Relaxed point defects in AgAl5Se5S3 (P-43m)

Each is one defect in a periodic cell, named by the atoms that it adds and removes. Nearby atoms may have rearranged, and its site needn't be the most stable one. Unless it was free, the lattice is the bulk crystal's, which may come from another functional.

One interstitial H atom (Ag4Al20HS12Se20, charge +1), relaxed in r2SCAN:
57
Lattice="10.496 0 0 0 10.496 0 0 0 10.496" pbc="T T T"
Ag 5.377 5.402 0.215
Se 4.035 1.179 1.223
Se 1.207 4.027 1.212
Se 9.258 6.441 1.219
Se 6.448 9.247 1.221
Se 1.423 9.059 1.441
Al 6.603 1.415 1.465
Se 9.058 1.424 1.45
S 6.715 3.787 1.462
Al 9.066 3.885 1.473
Al 1.423 6.598 1.469
S 3.786 6.716 1.483
Al 3.89 9.06 1.484
Al 2.573 2.564 2.574
Al 7.853 7.846 2.626
S 6.668 1.461 3.829
Al 6.721 3.82 3.807
S 9.062 3.808 3.843
Se 4.036 4.021 3.832
S 1.465 6.663 3.83
Al 3.825 6.718 3.824
Al 9.031 1.436 3.911
Al 1.443 9.027 3.908
S 3.814 9.057 3.852
Se 1.218 1.213 4.038
Se 6.449 6.441 4.016
Se 9.25 9.247 4.033
Ag 5.235 0.041 5.282
Ag 10.485 5.277 5.274
Al 3.766 3.78 6.214
Se 6.412 4.012 6.449
Se 4.012 6.403 6.441
Se 9.263 1.212 6.457
Se 1.219 9.261 6.458
Al 1.438 1.432 6.588
Al 6.648 6.649 6.634
Al 9.005 9.012 6.571
S 3.823 1.521 6.685
S 1.501 3.829 6.654
S 8.999 6.654 6.667
S 6.641 9.007 6.654
Al 7.84 2.608 7.833
Al 2.615 7.837 7.829
H 4.517 4.286 8.349
Se 1.461 1.47 9.046
Al 1.381 3.934 9.011
S 6.644 6.644 9.005
Al 9.011 6.568 9.024
Al 6.571 9.011 9.018
Se 9.035 9.031 9.035
Al 3.925 1.372 9.05
Se 9.247 4.017 9.227
Se 4.018 9.239 9.23
Se 6.456 1.213 9.26
Se 1.223 6.451 9.255
S 3.816 3.782 9.4
Ag 10.481 0.009 10.455

One interstitial H atom (Ag4Al20HS12Se20, charge -1), loosely relaxed in r2SCAN:
57
Lattice="10.496 0 0 0 10.496 0 0 0 10.496" pbc="T T T"
Ag 10.489 0.048 0.045
Ag 5.249 5.291 0.033
Se 4.062 1.27 1.27
Se 1.248 4.024 1.274
Se 9.269 6.476 1.269
Se 6.515 9.29 1.273
Se 1.484 9.055 1.437
Al 6.593 1.496 1.495
Se 9.051 1.488 1.486
S 6.676 3.861 1.502
Al 9.04 3.945 1.497
Al 1.489 6.575 1.454
S 3.851 6.688 1.518
Al 3.966 9.049 1.454
Al 2.663 2.676 2.675
Al 7.864 7.876 2.674
S 1.48 6.68 3.824
S 3.859 9.062 3.825
S 6.677 1.504 3.86
Al 9.04 1.499 3.944
Al 6.666 3.869 3.867
S 9.033 3.862 3.861
Al 3.838 6.705 3.913
Al 1.485 9.053 3.879
Se 1.247 1.275 4.023
Se 9.265 9.29 4.023
Se 4.048 4.075 4.072
Se 6.465 6.49 4.071
Ag 5.249 0.034 5.289
Ag 0.018 5.289 5.286
Se 1.227 9.312 6.327
Se 9.269 1.271 6.475
Se 6.465 4.073 6.488
Al 1.489 1.455 6.574
Se 3.98 6.56 6.559
Al 9.087 9.046 6.573
S 3.851 1.52 6.685
S 1.48 3.825 6.677
Al 3.838 3.914 6.702
Al 6.628 6.701 6.699
S 9.023 6.685 6.683
S 6.715 9.058 6.674
Al 7.863 2.675 7.874
Al 2.434 8.105 8.104
Al 3.966 1.455 9.046
Al 9.087 6.573 9.044
H 1.505 9.035 9.035
Al 6.658 9.048 9.046
Se 1.485 1.44 9.054
S 3.86 3.826 9.06
Al 1.486 3.881 9.051
S 6.715 6.676 9.057
Se 9.098 9.053 9.053
Se 6.515 1.273 9.288
Se 9.264 4.024 9.288
Se 1.228 6.328 9.311
Se 4.211 9.312 9.31

One interstitial H atom (Ag8Al40HS24Se40, atomic moments summing to 0.7 μB), relaxed in r2SCAN:
113
Lattice="10.496 10.496 0 10.496 0 -10.496 0 10.496 -10.496" pbc="T T T"
Ag 10.717 10.718 -20.764
H 11.789 11.789 -19.689
Al 12.954 12.955 -18.535
Al 18.329 18.331 -18.352
Al 17.085 14.296 -17.192
Al 14.294 17.088 -17.193
Al 11.957 9.009 -17.058
Al 9.008 11.958 -17.059
Se 14.435 14.44 -17.052
Se 9.241 9.243 -16.972
Se 16.92 16.925 -16.986
Se 11.677 11.679 -16.921
Se 16.919 14.504 -14.566
Se 14.503 16.922 -14.568
Se 11.706 9.241 -14.524
Se 9.242 11.707 -14.524
S 8.995 6.644 -14.35
Al 9.004 9.004 -14.433
Al 11.937 11.938 -14.407
Al 14.296 14.297 -14.402
Al 17.128 17.13 -14.358
S 6.645 8.996 -14.349
S 14.301 11.938 -14.346
S 11.938 14.301 -14.345
Al 18.33 13.138 -13.159
Al 13.136 18.332 -13.159
Al 13.138 7.863 -13.132
Al 7.861 13.139 -13.133
Al 11.959 3.938 -11.985
S 6.638 6.638 -11.994
Al 9 6.561 -11.99
Al 6.558 9.002 -11.989
Se 9.023 9.024 -11.969
Al 14.394 11.948 -11.991
Al 3.936 11.961 -11.985
S 14.31 14.311 -12.013
Al 11.947 14.397 -11.99
Al 17.144 9.089 -11.903
Se 11.927 11.929 -11.948
Al 9.088 17.145 -11.903
Se 9.242 4.023 -11.751
Se 11.707 6.473 -11.755
Se 6.47 11.711 -11.753
Se 4.018 9.245 -11.749
Se 14.545 9.264 -11.731
Se 16.94 11.747 -11.726
Se 9.261 14.546 -11.73
Se 11.743 16.945 -11.725
Ag 10.469 10.468 -10.511
Ag 15.717 15.715 -10.51
Se 11.676 4.072 -9.318
Se 9.24 6.47 -9.288
Se 6.468 9.24 -9.285
Se 4.072 11.679 -9.318
Se 14.504 11.726 -9.27
Se 11.722 14.505 -9.268
Se 16.938 9.269 -9.247
Se 9.269 16.941 -9.248
Al 11.937 6.586 -9.055
S 14.301 6.648 -9.056
Se 11.931 9.042 -9.06
Al 6.585 11.939 -9.053
Se 9.04 11.932 -9.06
S 6.647 14.302 -9.055
Se 8.954 1.468 -9.032
S 6.644 3.844 -9.011
Al 9.01 3.937 -9.037
S 3.845 6.644 -9.011
Se 1.467 8.955 -9.032
Al 3.936 9.01 -9.035
Al 14.394 9.004 -9.046
Al 17.001 11.982 -9.009
Al 9.002 14.396 -9.044
Al 11.982 17.001 -9.007
Al 7.862 7.862 -7.854
Al 13.141 13.143 -7.851
S 9.021 3.834 -6.665
S 11.932 6.643 -6.688
S 3.833 9.022 -6.663
S 14.309 8.981 -6.684
S 6.641 11.934 -6.687
S 8.978 14.312 -6.682
S 6.639 1.482 -6.647
Al 6.661 3.849 -6.647
S 1.482 6.64 -6.646
Al 3.848 6.663 -6.646
Al 11.945 9.001 -6.596
Al 8.999 11.949 -6.597
Se 4.04 4.041 -6.457
Se 11.723 11.728 -6.489
Se 6.48 6.484 -6.432
Se 9.26 9.264 -6.447
Ag 15.717 10.46 -5.26
Ag 10.463 15.716 -5.26
Ag 10.458 5.265 -5.213
Ag 5.267 10.457 -5.212
Se 9.269 11.745 -4.051
Se 6.48 4.069 -4.015
Se 4.067 6.484 -4.016
Se 11.741 9.271 -4.049
Al 11.983 11.985 -3.991
S 3.847 1.488 -3.854
S 1.488 3.848 -3.854
Al 3.851 3.852 -3.837
Al 6.7 6.702 -3.796
S 9.063 6.728 -3.77
S 6.728 9.064 -3.768
Al 9.089 9.09 -3.847
Se 1.464 1.465 -1.538
S 3.835 3.837 -1.478
S 6.723 6.724 -1.43
Se 9.157 9.157 -1.338
Ag 5.269 5.268 -0.021
